Relaxed structures: C2/m TaSb2(001) on Pmc21 AlInN2(110) [wurtzite (10-10)]

4 cells of TaSb2(001) on 2 of AlInN2(110), with [110] along [001]; the film is strained by −0.5% and −4.9% in the plane and +2.0% along its normal. The learned potential PET-MAD placed the film on the substrate, for up to three pairs of terminations. DFT then relaxed up to 6 Å on each side of the interface, with the rest of the substrate held and the rest of the film rigid, and the same atoms of each slab alone.

The interface (28 Al, 28 In, 56 N, 32 Sb and 16 Ta atoms), relaxed in r2SCAN+rVV10:
160
Lattice="5.3682 0 0 0 13.2685 0 0 0 46.08" pbc="T T F"
N 4.524 0.825 6.524
N 4.824 4.432 6.538
N 4.524 7.46 6.524
N 4.824 11.066 6.538
In 2.784 4.369 6.562
In 2.784 11.003 6.562
Al 2.799 0.988 6.833
Al 2.799 7.622 6.833
In 5.324 2.567 7.323
Al 5.327 6.021 7.333
N 1.851 6.121 7.263
In 5.324 9.202 7.323
Al 5.327 12.655 7.333
N 1.851 12.755 7.263
N 2.12 2.564 7.498
N 2.12 9.199 7.498
In 2.69 5.978 9.324
N 4.867 6.08 9.258
In 2.69 12.612 9.324
N 4.867 12.714 9.258
N 4.568 2.471 9.383
Al 2.7 2.615 9.369
N 4.568 9.105 9.383
Al 2.7 9.249 9.369
Al 5.367 1.007 10.236
N 1.886 1.12 10.156
Al 5.367 7.642 10.236
N 1.886 7.754 10.156
N 2.163 4.17 10.328
In 5.346 4.237 10.257
N 2.163 10.804 10.328
In 5.346 10.871 10.257
In 2.688 0.996 12.132
N 4.87 1.065 12.093
In 2.688 7.63 12.132
N 4.87 7.7 12.093
Al 2.695 4.236 12.177
Al 2.695 10.87 12.177
N 4.572 4.103 12.252
N 4.572 10.738 12.252
N 1.888 2.763 13.017
N 1.888 9.397 13.017
Al 0.011 2.63 13.093
In 0.004 5.87 13.137
Al 0.011 9.264 13.093
In 0.004 12.504 13.137
N 2.185 5.801 13.176
N 2.185 12.435 13.176
N 4.87 2.695 14.949
N 4.87 9.329 14.949
In 2.688 2.626 14.988
Al 2.695 5.865 15.032
In 2.688 9.26 14.988
Al 2.695 12.5 15.032
N 4.572 5.733 15.108
N 4.572 12.367 15.108
Al 0.011 4.26 15.948
N 1.888 4.392 15.873
Al 0.011 10.894 15.948
N 1.888 11.026 15.873
N 2.185 0.796 16.032
In 0.004 0.865 15.993
N 2.185 7.43 16.032
In 0.004 7.499 15.993
In 2.688 4.255 17.844
N 4.87 4.324 17.804
In 2.688 10.89 17.844
N 4.87 10.959 17.804
Al 2.695 0.861 17.888
Al 2.695 7.495 17.888
N 4.572 0.728 17.964
N 4.572 7.363 17.964
N 1.888 6.022 18.729
N 1.888 12.656 18.729
In 0.004 2.495 18.849
Al 0.011 5.889 18.804
In 0.004 9.129 18.849
Al 0.011 12.524 18.804
N 2.185 2.426 18.888
N 2.185 9.06 18.888
N 4.866 5.926 20.635
N 4.846 12.606 20.642
Al 2.718 2.479 20.743
In 2.687 5.901 20.729
In 2.667 12.522 20.714
N 4.598 2.35 20.837
N 4.542 8.995 20.789
Al 2.664 9.125 20.75
N 1.91 1.026 21.637
Al 5.358 7.504 21.591
N 1.876 7.66 21.639
Al 0.025 0.859 21.679
In 0.032 4.129 21.709
N 2.099 10.691 21.737
In 5.308 10.782 21.657
N 2.216 4.032 21.756
N 4.791 7.519 23.37
N 4.913 0.842 23.538
In 2.739 0.917 23.611
Al 2.774 4.062 23.582
N 4.383 10.589 23.555
Al 2.529 10.76 23.618
N 4.654 3.933 23.699
In 2.632 7.666 23.672
Al 5.204 9.081 24.267
Al 0.07 2.426 24.471
N 2.285 5.659 24.503
N 1.979 2.649 24.646
In 0.108 5.839 24.636
N 1.633 9.405 24.565
N 2.226 12.367 24.624
In 5.068 12.2 24.751
Ta 3.297 5.565 26.219
Ta 2.886 2.904 26.545
Ta 1.774 12.646 26.548
Ta 0.693 9.81 26.669
Sb 4.462 0.633 27.179
Sb 0.193 3.944 27.273
Sb 3.348 10.439 27.339
Sb 1.518 7.282 27.373
Sb 1.753 1.496 28.8
Sb 4.447 8.148 28.945
Sb 3.013 4.793 28.971
Sb 0.493 11.521 28.955
Ta 3.156 12.391 29.446
Ta 4.414 2.405 29.462
Ta 0.339 5.738 29.488
Ta 1.801 9.113 29.483
Sb 4.593 0.448 31.474
Sb 0.567 3.765 31.474
Sb 1.909 7.082 31.474
Sb 3.251 10.4 31.474
Sb 3.106 2.927 31.999
Sb 4.448 6.244 31.999
Sb 0.422 9.562 31.999
Sb 1.764 12.879 31.999
Ta 3.246 0.954 34.002
Ta 4.588 4.271 34.002
Ta 0.562 7.588 34.002
Ta 1.904 10.905 34.002
Sb 0.578 1.897 34.595
Sb 1.92 5.214 34.595
Sb 3.262 8.531 34.595
Sb 4.604 11.848 34.595
Sb 3.281 2.851 36.239
Sb 4.623 6.168 36.239
Sb 0.597 9.486 36.239
Sb 1.939 12.803 36.239
Ta 4.633 0.454 36.791
Ta 0.607 3.771 36.791
Ta 1.949 7.088 36.791
Ta 3.291 10.405 36.791
Sb 0.846 1.741 38.791
Sb 2.188 5.058 38.791
Sb 3.53 8.375 38.791
Sb 4.872 11.692 38.791
Sb 3.554 0.878 39.533
Sb 4.896 4.195 39.533
Sb 0.87 7.512 39.533
Sb 2.212 10.829 39.533

The strained slab of C2/m TaSb2(001) alone (32 Sb and 16 Ta atoms), relaxed in r2SCAN+rVV10:
48
Lattice="5.3682 0 0 0 13.2685 0 0 0 25.6" pbc="T T F"
Sb 4.502 0.37 6.43
Sb 0.476 3.687 6.43
Sb 1.818 7.004 6.43
Sb 3.16 10.321 6.43
Ta 3.204 2.781 6.571
Ta 4.546 6.098 6.571
Ta 0.52 9.415 6.571
Ta 1.862 12.732 6.571
Sb 1.733 1.434 8.514
Sb 3.075 4.751 8.514
Sb 4.417 8.068 8.514
Sb 0.391 11.385 8.514
Ta 4.42 2.317 8.943
Ta 0.394 5.634 8.943
Ta 1.736 8.951 8.943
Ta 3.078 12.268 8.943
Sb 4.574 0.339 11.01
Sb 0.548 3.656 11.01
Sb 1.89 6.973 11.01
Sb 3.232 10.29 11.01
Sb 3.086 2.818 11.535
Sb 4.428 6.135 11.535
Sb 0.402 9.452 11.535
Sb 1.744 12.769 11.535
Ta 3.226 0.844 13.539
Ta 4.569 4.162 13.539
Ta 0.542 7.479 13.539
Ta 1.884 10.796 13.539
Sb 0.559 1.787 14.131
Sb 1.901 5.104 14.131
Sb 3.243 8.421 14.131
Sb 4.585 11.738 14.131
Sb 3.262 2.742 15.776
Sb 4.604 6.059 15.776
Sb 0.578 9.376 15.776
Sb 1.92 12.693 15.776
Ta 4.614 0.344 16.328
Ta 0.588 3.661 16.328
Ta 1.93 6.979 16.328
Ta 3.272 10.296 16.328
Sb 0.826 1.631 18.327
Sb 2.168 4.948 18.327
Sb 3.51 8.265 18.327
Sb 4.852 11.582 18.327
Sb 3.535 0.768 19.069
Sb 4.877 4.085 19.069
Sb 0.851 7.403 19.069
Sb 2.193 10.72 19.069

The interface (28 Al, 28 In, 56 N, 32 Sb and 16 Ta atoms), relaxed in r2SCAN+rVV10:
160
Lattice="5.3682 0 0 0 13.2685 0 0 0 48" pbc="T T F"
N 4.524 0.825 6.945
N 4.524 7.46 6.945
In 2.784 4.369 6.984
N 4.824 4.432 6.96
In 2.784 11.003 6.984
N 4.824 11.066 6.96
Al 2.799 0.988 7.255
Al 2.799 7.622 7.255
In 5.324 2.567 7.745
N 1.851 6.121 7.685
In 5.324 9.202 7.745
N 1.851 12.755 7.685
Al 5.327 6.021 7.755
Al 5.327 12.655 7.755
N 2.12 2.564 7.92
N 2.12 9.199 7.92
In 2.69 5.978 9.746
N 4.867 6.08 9.679
In 2.69 12.612 9.746
N 4.867 12.714 9.679
N 4.568 2.471 9.805
Al 2.7 2.615 9.791
N 4.568 9.105 9.805
Al 2.7 9.249 9.791
N 1.886 1.12 10.578
N 1.886 7.754 10.578
Al 5.367 1.007 10.658
N 2.163 4.17 10.749
In 5.346 4.237 10.678
Al 5.367 7.642 10.658
N 2.163 10.804 10.749
In 5.346 10.871 10.678
N 4.87 1.065 12.514
N 4.87 7.7 12.514
In 2.688 0.996 12.554
Al 2.695 4.236 12.598
In 2.688 7.63 12.554
Al 2.695 10.87 12.598
N 4.572 4.103 12.674
N 4.572 10.738 12.674
N 1.888 2.763 13.439
N 1.888 9.397 13.439
Al 0.011 2.63 13.514
Al 0.011 9.264 13.514
N 2.185 5.801 13.598
In 0.004 5.87 13.559
N 2.185 12.435 13.598
In 0.004 12.504 13.559
In 2.688 2.626 15.41
N 4.87 2.695 15.37
In 2.688 9.26 15.41
N 4.87 9.329 15.37
N 4.572 5.733 15.529
Al 2.695 5.865 15.454
N 4.572 12.367 15.529
Al 2.695 12.5 15.454
N 1.888 4.392 16.295
N 1.888 11.026 16.295
In 0.004 0.865 16.414
Al 0.011 4.26 16.37
In 0.004 7.499 16.414
Al 0.011 10.894 16.37
N 2.185 0.796 16.454
N 2.185 7.43 16.454
N 4.87 4.324 18.226
N 4.87 10.959 18.226
Al 2.695 0.861 18.31
In 2.688 4.255 18.265
Al 2.695 7.495 18.31
In 2.688 10.89 18.265
N 4.572 0.728 18.385
N 4.572 7.363 18.385
Al 0.011 5.889 19.226
N 1.888 6.022 19.15
Al 0.011 12.524 19.226
N 1.888 12.656 19.15
N 2.185 2.426 19.31
In 0.004 2.495 19.27
In 0.004 9.129 19.27
N 2.185 9.06 19.31
In 2.684 5.897 21.123
N 4.856 5.968 21.063
In 2.685 12.508 21.136
N 4.864 12.553 21.059
N 4.589 2.364 21.242
Al 2.705 2.485 21.166
N 4.566 9.003 21.247
Al 2.688 9.127 21.174
Al 0.031 0.847 22.027
N 1.909 1.003 22.003
N 1.864 7.66 22.032
N 2.193 4.074 22.143
In 0.023 4.163 22.099
Al 5.347 7.507 22.075
N 2.172 10.668 22.216
In 5.355 10.769 22.155
N 4.88 0.837 23.839
N 4.808 7.547 23.916
In 2.722 0.921 24.023
Al 2.685 4.038 24.02
N 4.574 3.972 24.044
In 2.564 7.559 24.026
N 4.568 10.614 24.146
Al 2.684 10.737 24.066
Al 0.099 2.446 24.605
N 1.874 2.639 24.81
Al 5.321 9.086 24.864
N 2.18 12.318 25
N 2.517 5.669 25.097
N 1.832 9.308 25.077
In 0.049 12.409 25.137
In 4.721 5.753 25.217
Sb 1.422 5.773 26.931
Sb 3.119 9.055 26.923
Sb 3.321 12.399 26.9
Sb 5.017 2.324 27.158
Ta 0.092 4.186 29.047
Ta 1.557 7.62 28.973
Ta 3.973 0.785 29.129
Ta 2.751 10.829 29.12
Sb 4.215 6.66 29.399
Sb 0.082 9.956 29.441
Sb 2.735 3.29 29.547
Sb 1.297 13.213 29.558
Sb 1.443 5.666 31.144
Sb 0.032 2.304 31.203
Sb 2.759 8.932 31.217
Sb 4.04 12.223 31.277
Ta 2.713 1.408 31.738
Ta 4.09 4.731 31.708
Ta 0.073 8.049 31.728
Ta 1.364 11.331 31.743
Sb 1.242 0.065 33.758
Sb 2.584 3.382 33.758
Sb 3.926 6.699 33.758
Sb 5.268 10.016 33.758
Sb 4.072 0.903 34.283
Sb 0.046 4.22 34.283
Sb 1.388 7.537 34.283
Sb 2.73 10.854 34.283
Ta 3.914 2.89 36.279
Ta 5.256 6.207 36.279
Ta 1.23 9.525 36.279
Ta 2.572 12.842 36.279
Sb 1.209 1.982 36.834
Sb 2.551 5.3 36.834
Sb 3.893 8.617 36.834
Sb 5.235 11.934 36.834
Sb 3.91 0.985 38.56
Sb 5.252 4.303 38.56
Sb 1.226 7.62 38.56
Sb 2.568 10.937 38.56
Ta 1.186 0.079 39.008
Ta 2.528 3.396 39.008
Ta 3.87 6.713 39.008
Ta 5.212 10.03 39.008
Sb 1.468 1.885 41.093
Sb 2.81 5.202 41.093
Sb 4.152 8.519 41.093
Sb 0.126 11.837 41.093

The strained slab of C2/m TaSb2(001) alone (32 Sb and 16 Ta atoms), relaxed in r2SCAN+rVV10:
48
Lattice="5.3682 0 0 0 13.2685 0 0 0 28" pbc="T T F"
Sb 4.361 2.728 6.995
Sb 1.676 9.363 6.995
Sb 1.77 5.442 7.056
Sb 4.455 12.075 7.056
Ta 4.118 0.789 8.965
Ta 0.171 4.266 8.975
Ta 1.435 7.424 8.965
Ta 2.855 10.9 8.976
Sb 2.763 3.295 9.457
Sb 4.122 6.615 9.468
Sb 0.079 9.929 9.457
Sb 1.438 13.249 9.468
Sb 0.09 2.295 11.105
Sb 2.774 8.929 11.106
Sb 1.432 5.615 11.185
Sb 4.116 12.249 11.186
Ta 2.787 1.388 11.668
Ta 4.116 4.716 11.653
Ta 0.103 8.022 11.668
Ta 1.432 11.35 11.654
Sb 1.286 0.053 13.684
Sb 2.628 3.37 13.684
Sb 3.97 6.687 13.684
Sb 5.312 10.004 13.684
Sb 4.115 0.891 14.209
Sb 0.089 4.208 14.209
Sb 1.431 7.525 14.209
Sb 2.773 10.842 14.209
Ta 3.958 2.879 16.206
Ta 5.3 6.196 16.206
Ta 1.274 9.513 16.206
Ta 2.616 12.83 16.206
Sb 1.253 1.971 16.76
Sb 2.595 5.288 16.76
Sb 3.937 8.605 16.76
Sb 5.279 11.922 16.76
Sb 3.953 0.974 18.486
Sb 5.295 4.291 18.486
Sb 1.269 7.608 18.486
Sb 2.611 10.925 18.486
Ta 1.229 0.067 18.934
Ta 2.571 3.384 18.934
Ta 3.913 6.701 18.934
Ta 5.256 10.018 18.934
Sb 1.511 1.873 21.02
Sb 2.853 5.191 21.02
Sb 4.195 8.508 21.02
Sb 0.169 11.825 21.02
